Relaxed surfaces of Tc3Ge (C2/m)

Miller indices refer to the conventional cell with roughly a = 9.8 Å, b = 3.0 Å, c = 8.7 Å, beta = 116.9°. A slab's termination, or an adsorbate's site, needn't be the most stable one. Unless it was free, the lattice is the bulk crystal's, which may come from another functional.

A (100) slab (4 Ge and 12 Tc atoms), relaxed in r2SCAN:
16
Lattice="2.9645 0 0 0 8.6597 0 0 0 21.1276" pbc="T T F"
Ge 1.482 7.539 6.94
Tc 0 5.438 7.333
Tc 0 0.954 7.443
Tc 1.482 3.18 7.574
Tc 0 7.524 9.202
Tc 1.482 5.328 9.43
Tc 1.482 1.029 9.611
Ge 0 3.141 9.551
Tc 1.482 7.562 11.517
Ge 0 5.45 11.576
Tc 1.482 3.263 11.697
Tc 0 1.067 11.925
Tc 1.482 5.411 13.554
Tc 0 7.637 13.684
Tc 0 3.153 13.794
Ge 1.482 1.052 14.188

A (100) slab with N added as an adsorbate (12 Ge, 1 N and 36 Tc atoms), relaxed in r2SCAN with the first 24 atoms held:
49
Lattice="8.8935 0 0 -2.9645 8.6597 0 0 0 21.1276" pbc="T T F"
Ge -1.482 7.539 5.69
Ge 1.482 7.539 5.69
Ge 4.447 7.539 5.69
Tc 0 5.438 6.083
Tc 2.965 5.438 6.083
Tc 5.929 5.438 6.083
Tc 0 0.954 6.193
Tc 2.965 0.954 6.193
Tc 5.929 0.954 6.193
Tc 1.482 3.18 6.324
Tc 4.447 3.18 6.324
Tc 7.411 3.18 6.324
Tc 0 7.524 7.952
Tc 2.965 7.524 7.952
Tc 5.929 7.524 7.952
Tc -1.482 5.328 8.18
Tc 1.482 5.328 8.18
Tc 4.447 5.328 8.18
Ge 0 3.141 8.301
Ge 2.965 3.141 8.301
Ge 5.929 3.141 8.301
Tc 1.482 1.029 8.361
Tc 4.447 1.029 8.361
Tc 7.411 1.029 8.361
Ge 0.001 5.46 10.344
Ge 2.962 5.468 10.305
Ge 5.931 5.471 10.311
Tc -1.466 7.568 10.277
Tc 1.469 7.567 10.273
Tc 4.445 7.58 10.264
Tc 1.479 3.284 10.446
Tc 4.444 3.28 10.426
Tc 7.421 3.289 10.439
Tc -0.005 1.079 10.69
Tc 2.972 1.07 10.698
Tc 5.93 1.084 10.684
Tc 4.44 5.404 12.289
Tc -1.462 5.445 12.414
Tc 1.468 5.438 12.412
Tc 2.964 7.649 12.423
Tc 5.918 7.631 12.415
Tc 2.985 3.182 12.523
Tc 5.919 3.185 12.512
Tc 0.008 7.755 12.481
Tc -0.003 3.15 12.604
Ge 7.42 1.066 12.943
Ge 1.435 1.08 12.952
Ge 4.49 1.084 12.951
N 0.004 5.109 13.567

A (100) slab with N added as an adsorbate (12 Ge, 1 N and 36 Tc atoms), relaxed in r2SCAN with the first 24 atoms held:
49
Lattice="8.8935 0 0 -2.9645 8.6597 0 0 0 21.1276" pbc="T T F"
Ge -1.482 7.539 5.69
Ge 1.482 7.539 5.69
Ge 4.447 7.539 5.69
Tc 0 5.438 6.083
Tc 2.965 5.438 6.083
Tc 5.929 5.438 6.083
Tc 0 0.954 6.193
Tc 2.965 0.954 6.193
Tc 5.929 0.954 6.193
Tc 1.482 3.18 6.324
Tc 4.447 3.18 6.324
Tc 7.411 3.18 6.324
Tc 0 7.524 7.952
Tc 2.965 7.524 7.952
Tc 5.929 7.524 7.952
Tc -1.482 5.328 8.18
Tc 1.482 5.328 8.18
Tc 4.447 5.328 8.18
Ge 0 3.141 8.301
Ge 2.965 3.141 8.301
Ge 5.929 3.141 8.301
Tc 1.482 1.029 8.361
Tc 4.447 1.029 8.361
Tc 7.411 1.029 8.361
Tc 1.488 7.634 10.207
Ge 5.924 5.432 10.31
Ge 0.013 5.46 10.339
Ge 2.959 5.458 10.325
Tc -1.488 7.55 10.253
Tc 4.447 7.571 10.252
Tc 4.444 3.244 10.447
Tc 7.415 3.252 10.45
Tc 1.483 3.278 10.451
Tc 0.016 1.062 10.701
Tc 2.937 1.065 10.687
Tc 5.942 1.069 10.678
Tc -1.528 5.393 12.301
Tc 4.475 5.389 12.293
Tc 1.504 5.412 12.374
Tc 0.006 7.522 12.402
Tc 5.913 7.539 12.414
Tc 2.972 7.579 12.413
Tc 5.924 3.126 12.545
Tc 0.009 3.031 12.647
Tc 2.963 3.023 12.647
Ge 1.492 0.87 12.905
Ge 4.438 0.944 12.929
Ge 7.416 0.963 12.938
N 1.484 3.928 13.536

A (100) slab with O added as an adsorbate (12 Ge, 1 O and 36 Tc atoms), relaxed in r2SCAN with the first 24 atoms held:
49
Lattice="8.8935 0 0 -2.9645 8.6597 0 0 0 21.1276" pbc="T T F"
Ge -1.482 7.539 5.69
Ge 1.482 7.539 5.69
Ge 4.447 7.539 5.69
Tc 0 5.438 6.083
Tc 2.965 5.438 6.083
Tc 5.929 5.438 6.083
Tc 0 0.954 6.193
Tc 2.965 0.954 6.193
Tc 5.929 0.954 6.193
Tc 1.482 3.18 6.324
Tc 4.447 3.18 6.324
Tc 7.411 3.18 6.324
Tc 0 7.524 7.952
Tc 2.965 7.524 7.952
Tc 5.929 7.524 7.952
Tc -1.482 5.328 8.18
Tc 1.482 5.328 8.18
Tc 4.447 5.328 8.18
Ge 0 3.141 8.301
Ge 2.965 3.141 8.301
Ge 5.929 3.141 8.301
Tc 1.482 1.029 8.361
Tc 4.447 1.029 8.361
Tc 7.411 1.029 8.361
Tc 4.439 7.571 10.249
Ge 0.001 5.47 10.344
Ge 2.949 5.462 10.311
Ge 5.938 5.467 10.327
Tc -1.466 7.569 10.274
Tc 1.471 7.575 10.274
Tc 4.444 3.287 10.431
Tc 7.419 3.294 10.446
Tc 1.482 3.285 10.454
Tc -0.009 1.077 10.672
Tc 2.973 1.08 10.698
Tc 5.929 1.085 10.687
Tc 4.425 5.403 12.284
Tc -1.441 5.472 12.404
Tc 1.45 5.462 12.397
Tc 2.95 7.636 12.413
Tc 5.926 7.625 12.398
Tc 3.016 3.141 12.542
Tc 5.893 3.174 12.525
Tc 0.009 7.803 12.48
Tc 0.004 3.196 12.552
Ge 7.435 1.078 12.917
Ge 1.38 1.097 12.953
Ge 4.535 1.083 13.004
O 0.005 4.949 13.672

A (100) slab with O added as an adsorbate (12 Ge, 1 O and 36 Tc atoms), relaxed in r2SCAN with the first 24 atoms held:
49
Lattice="8.8935 0 0 -2.9645 8.6597 0 0 0 21.1276" pbc="T T F"
Ge -1.482 7.539 5.69
Ge 1.482 7.539 5.69
Ge 4.447 7.539 5.69
Tc 0 5.438 6.083
Tc 2.965 5.438 6.083
Tc 5.929 5.438 6.083
Tc 0 0.954 6.193
Tc 2.965 0.954 6.193
Tc 5.929 0.954 6.193
Tc 1.482 3.18 6.324
Tc 4.447 3.18 6.324
Tc 7.411 3.18 6.324
Tc 0 7.524 7.952
Tc 2.965 7.524 7.952
Tc 5.929 7.524 7.952
Tc -1.482 5.328 8.18
Tc 1.482 5.328 8.18
Tc 4.447 5.328 8.18
Ge 0 3.141 8.301
Ge 2.965 3.141 8.301
Ge 5.929 3.141 8.301
Tc 1.482 1.029 8.361
Tc 4.447 1.029 8.361
Tc 7.411 1.029 8.361
Tc -1.486 7.548 10.246
Tc 1.485 7.62 10.212
Tc 4.453 7.577 10.249
Ge 5.925 5.431 10.305
Ge 0.012 5.461 10.345
Ge 2.964 5.464 10.335
Tc 4.443 3.242 10.447
Tc 7.416 3.249 10.45
Tc 1.483 3.277 10.454
Tc 0.013 1.071 10.697
Tc 2.944 1.068 10.688
Tc 5.939 1.063 10.666
Tc -1.537 5.385 12.302
Tc 4.494 5.377 12.299
Tc 1.503 5.44 12.365
Tc 0.003 7.523 12.402
Tc 2.958 7.565 12.403
Tc 5.918 7.554 12.412
Tc 5.924 3.105 12.54
Tc -0.011 3.035 12.633
Tc 2.985 3.028 12.631
Ge 1.493 0.886 12.927
Ge 4.434 0.948 12.92
Ge 7.42 0.969 12.922
O 1.489 3.954 13.613
